Relaxed crystal structures

Bi2Te2S (R-3m), relaxed in PBE:
{"group": "R-3m", "cell": {"a": 4.295, "c": 32.141}, "sites": [["S", "3a", 0, 0, 0], ["Bi", "6c", 0, 0, 0.3878], ["Te", "6c", 0, 0, 0.2233]]}

Bi2TeS (P3m1), relaxed in PBE:
{"group": "P3m1", "cell": {"a": 4.291, "c": 24.758}, "sites": [["Bi", "1a", 0, 0, 0], ["Bi", "1b", "1/3", "2/3", 0.0709], ["Te", "1c", "2/3", "1/3", 0.1907], ["Bi", "1a", 0, 0, 0.2639], ["S", "1b", "1/3", "2/3", 0.3329], ["Bi", "1c", "2/3", "1/3", 0.4051], ["Te", "1a", 0, 0, 0.4767], ["S", "1b", "1/3", "2/3", 0.6148], ["Bi", "1c", "2/3", "1/3", 0.6672], ["S", "1a", 0, 0, 0.7387], ["Bi", "1b", "1/3", "2/3", 0.8084], ["Te", "1c", "2/3", "1/3", 0.8815]]}

Bi4Te3S3 (Pm), relaxed in PBE:
{"group": "Pm", "cell": {"a": 7.326, "b": 4.234, "c": 10.909, "beta": 102.64}, "sites": [["Te", "1a", 0, 0, 0], ["Te", "1b", 0.4966, 0.5, 0.0018], ["Bi", "1a", 0.3863, 0, 0.1721], ["Bi", "1b", 0.8885, 0.5, 0.1707], ["S", "1a", 0.7779, 0, 0.3376], ["S", "1b", 0.2728, 0.5, 0.3414], ["Bi", "1a", 0.1555, 0, 0.5048], ["Bi", "1b", 0.6727, 0.5, 0.509], ["Te", "1a", 0.5554, 0, 0.6776], ["S", "1b", 0.0366, 0.5, 0.6344]]}

AgBi3Te3S2 (C2/m), relaxed in PBE:
{"group": "C2/m", "cell": {"a": 14.492, "b": 4.275, "c": 18.14, "beta": 94.64}, "sites": [["Ag", "2a", 0, 0, 0], ["Ag", "2d", 0, 0.5, 0.5], ["Bi", "4i", 0.2188, 0.5, 0.0958], ["Bi", "4i", 0.4678, 0, 0.1928], ["Bi", "4i", 0.2156, 0, 0.3885], ["S", "4i", 0.3313, 0, 0.06], ["S", "4i", 0.0794, 0, 0.1225], ["Te", "4i", 0.3382, 0.5, 0.249], ["Te", "4i", 0.0639, 0.5, 0.3503], ["Te", "4i", 0.1402, 0, 0.5349]]}

AgBi3Te3S2 (R3m), relaxed in PBE:
{"group": "R3m", "cell": {"a": 4.297, "c": 53.113}, "sites": [["Te", "3a", 0, 0, 0], ["Bi", "3a", 0, 0, 0.3668], ["S", "3a", 0, 0, 0.7338], ["Bi", "3a", 0, 0, 0.0993], ["Te", "3a", 0, 0, 0.4666], ["Ag", "3a", 0, 0, 0.5208], ["S", "3a", 0, 0, 0.8689], ["Bi", "3a", 0, 0, 0.2358], ["Te", "3a", 0, 0, 0.6028]]}

Ag2Bi6Te5S5 (Pm), relaxed in PBE:
{"group": "Pm", "cell": {"a": 7.309, "b": 4.237, "c": 17.494, "beta": 90.6}, "sites": [["Te", "1a", 0, 0, 0], ["Te", "1b", 0.5047, 0.5, -0.0037], ["Bi", "1a", 0.3377, 0, 0.1011], ["Bi", "1b", 0.8364, 0.5, 0.1026], ["S", "1a", 0.6783, 0, 0.2124], ["S", "1b", 0.1754, 0.5, 0.1979], ["Ag", "1a", 0.014, 0, 0.2674], ["Bi", "1b", 0.4967, 0.5, 0.3], ["Te", "1a", 0.2782, 0, 0.3945], ["S", "1b", 0.7909, 0.5, 0.4008], ["Bi", "1a", 0.6674, 0, 0.4891], ["Ag", "1b", 0.1676, 0.5, 0.5108], ["S", "1a", -0.0125, 0, 0.5771], ["S", "1b", 0.4969, 0.5, 0.5861], ["Bi", "1a", 0.3338, 0, 0.6874], ["Bi", "1b", 0.8327, 0.5, 0.6827], ["Te", "1a", 0.668, 0, 0.7875], ["Te", "1b", 0.1672, 0.5, 0.79]]}

AgBi3Te3S2 (P21/m), relaxed in PBE:
{"group": "P2_1/m", "cell": {"a": 7.354, "b": 4.266, "c": 17.504, "beta": 89.42}, "sites": [["Te", "2e", 0.7302, 0.25, 0.0064], ["Bi", "2e", 0.0927, 0.25, 0.0997], ["Ag", "2e", 0.5796, 0.75, 0.1213], ["S", "2e", 0.4195, 0.25, 0.1912], ["S", "2e", 0.9219, 0.75, 0.1921], ["Bi", "2e", 0.751, 0.25, 0.2945], ["Bi", "2e", 0.2517, 0.75, 0.2928], ["Te", "2e", 0.0821, 0.25, 0.3962], ["Te", "2e", 0.5841, 0.75, 0.3969]]}

AgBi3Te2S3 (P3m1), relaxed in PBE:
{"group": "P3m1", "cell": {"a": 4.22, "c": 16.756}, "sites": [["Te", "1a", 0, 0, 0], ["Bi", "1b", "1/3", "2/3", 0.1085], ["S", "1c", "2/3", "1/3", 0.2179], ["Bi", "1a", 0, 0, 0.3224], ["S", "1b", "1/3", "2/3", 0.4057], ["Ag", "1c", "2/3", "1/3", 0.5321], ["S", "1a", 0, 0, 0.5852], ["Bi", "1b", "1/3", "2/3", 0.6917], ["Te", "1c", "2/3", "1/3", 0.8008]]}

Ag2Bi6Te5S5 (Pm), relaxed in PBE:
{"group": "Pm", "cell": {"a": 7.458, "b": 4.266, "c": 18.096, "beta": 95.26}, "sites": [["Te", "1a", 0, 0, 0], ["Te", "1b", 0.4997, 0.5, 0.0027], ["Bi", "1a", 0.349, 0, 0.1013], ["Bi", "1b", 0.8617, 0.5, 0.1006], ["S", "1a", 0.7093, 0, 0.1994], ["S", "1b", 0.205, 0.5, 0.1972], ["Bi", "1a", 0.0558, 0, 0.2968], ["Bi", "1b", 0.568, 0.5, 0.2951], ["Te", "1a", 0.4162, 0, 0.3937], ["Te", "1b", 0.9152, 0.5, 0.3969], ["Ag", "1a", 0.4547, 0, 0.5487], ["S", "1a", 0.7922, 0, 0.6122], ["S", "1b", 0.3307, 0.5, 0.6062], ["Bi", "1a", 0.1611, 0, 0.6993], ["Bi", "1b", 0.658, 0.5, 0.689], ["S", "1a", 0.4935, 0, 0.7806], ["Te", "1b", 0.0285, 0.5, 0.8028], ["Ag", "1b", 0.409, 0.5, 0.8491]]}

Bi8Te5S7 (Pm), relaxed in PBE:
{"group": "Pm", "cell": {"a": 13.199, "b": 4.193, "c": 11.433, "beta": 91.43}, "sites": [["Bi", "1a", 0.51, 0, 0.1906], ["Bi", "1b", 0.9861, 0.5, 0.6596], ["Bi", "1b", 0.4557, 0.5, 0.8475], ["Bi", "1a", 0.0177, 0, 0.3315], ["Bi", "1b", 0.6166, 0.5, 0.5069], ["Bi", "1a", 0.8675, 0, 0.9658], ["Bi", "1a", 0.3424, 0, 0.5357], ["Bi", "1b", 0.1381, 0.5, 0.0269], ["S", "1b", 0.4473, 0.5, 0.3873], ["S", "1a", 0.0413, 0, 0.8667], ["S", "1a", 0.5127, 0, 0.6554], ["S", "1b", 0.9632, 0.5, 0.1266], ["Te", "1a", 0.7011, 0, 0.3429], ["Te", "1b", 0.7856, 0.5, 0.7941], ["Te", "1b", 0.2574, 0.5, 0.7008], ["Te", "1a", 0.2156, 0, 0.2014], ["Te", "1b", 0.6241, 0.5, 0.0601], ["S", "1a", 0.8989, 0, 0.5478], ["S", "1a", 0.3757, 0, 0.9641], ["S", "1b", 0.1053, 0.5, 0.4442]]}

Ag2Bi6Te5S5 (Pm), relaxed in PBE:
{"group": "Pm", "cell": {"a": 7.538, "b": 4.215, "c": 17.182, "beta": 88.35}, "sites": [["Te", "1a", 0, 0, 0], ["Te", "1b", 0.5027, 0.5, -0.0043], ["Bi", "1a", 0.3278, 0, 0.1031], ["Bi", "1b", 0.8166, 0.5, 0.1004], ["S", "1a", 0.6403, 0, 0.2077], ["Te", "1b", 0.1478, 0.5, 0.2243], ["Ag", "1a", -0.0643, 0, 0.2933], ["Bi", "1b", 0.5044, 0.5, 0.3142], ["S", "1a", 0.393, 0, 0.4136], ["S", "1b", 0.8298, 0.5, 0.3925], ["Bi", "1a", 0.7053, 0, 0.4907], ["Ag", "1b", 0.216, 0.5, 0.5288], ["S", "1a", 0.0436, 0, 0.5825], ["S", "1b", 0.5466, 0.5, 0.5864], ["Bi", "1a", 0.3612, 0, 0.6904], ["Bi", "1b", 0.8676, 0.5, 0.6869], ["Te", "1a", 0.6897, 0, 0.7911], ["Te", "1b", 0.1892, 0.5, 0.7942]]}

AgBi3Te3S2 (R3m), relaxed in PBE:
{"group": "R3m", "cell": {"a": 4.33, "c": 52.128}, "sites": [["Te", "3a", 0, 0, 0], ["Bi", "3a", 0, 0, 0.3669], ["S", "3a", 0, 0, 0.7354], ["Bi", "3a", 0, 0, 0.1002], ["Te", "3a", 0, 0, 0.468], ["Ag", "3a", 0, 0, 0.5216], ["Te", "3a", 0, 0, 0.8793], ["Bi", "3a", 0, 0, 0.2529], ["S", "3a", 0, 0, 0.6105]]}

Bi8Te5S7 (R3m), relaxed in PBE:
{"group": "R3m", "cell": {"a": 4.204, "c": 124.871}, "sites": [["Te", "3a", 0, 0, 0], ["Bi", "3a", 0, 0, 0.3479], ["S", "3a", 0, 0, 0.6958], ["Bi", "3a", 0, 0, 0.0433], ["Te", "3a", 0, 0, 0.3913], ["Te", "3a", 0, 0, 0.7527], ["Bi", "3a", 0, 0, 0.1007], ["S", "3a", 0, 0, 0.4485], ["Bi", "3a", 0, 0, 0.7962], ["S", "3a", 0, 0, 0.1404], ["Te", "3a", 0, 0, 0.5017], ["Bi", "3a", 0, 0, 0.8497], ["S", "3a", 0, 0, 0.1975], ["Bi", "3a", 0, 0, 0.5453], ["S", "3a", 0, 0, 0.8895], ["Te", "3a", 0, 0, 0.2508], ["Bi", "3a", 0, 0, 0.5988], ["S", "3a", 0, 0, 0.9466], ["Bi", "3a", 0, 0, 0.2944], ["S", "3a", 0, 0, 0.6386]]}
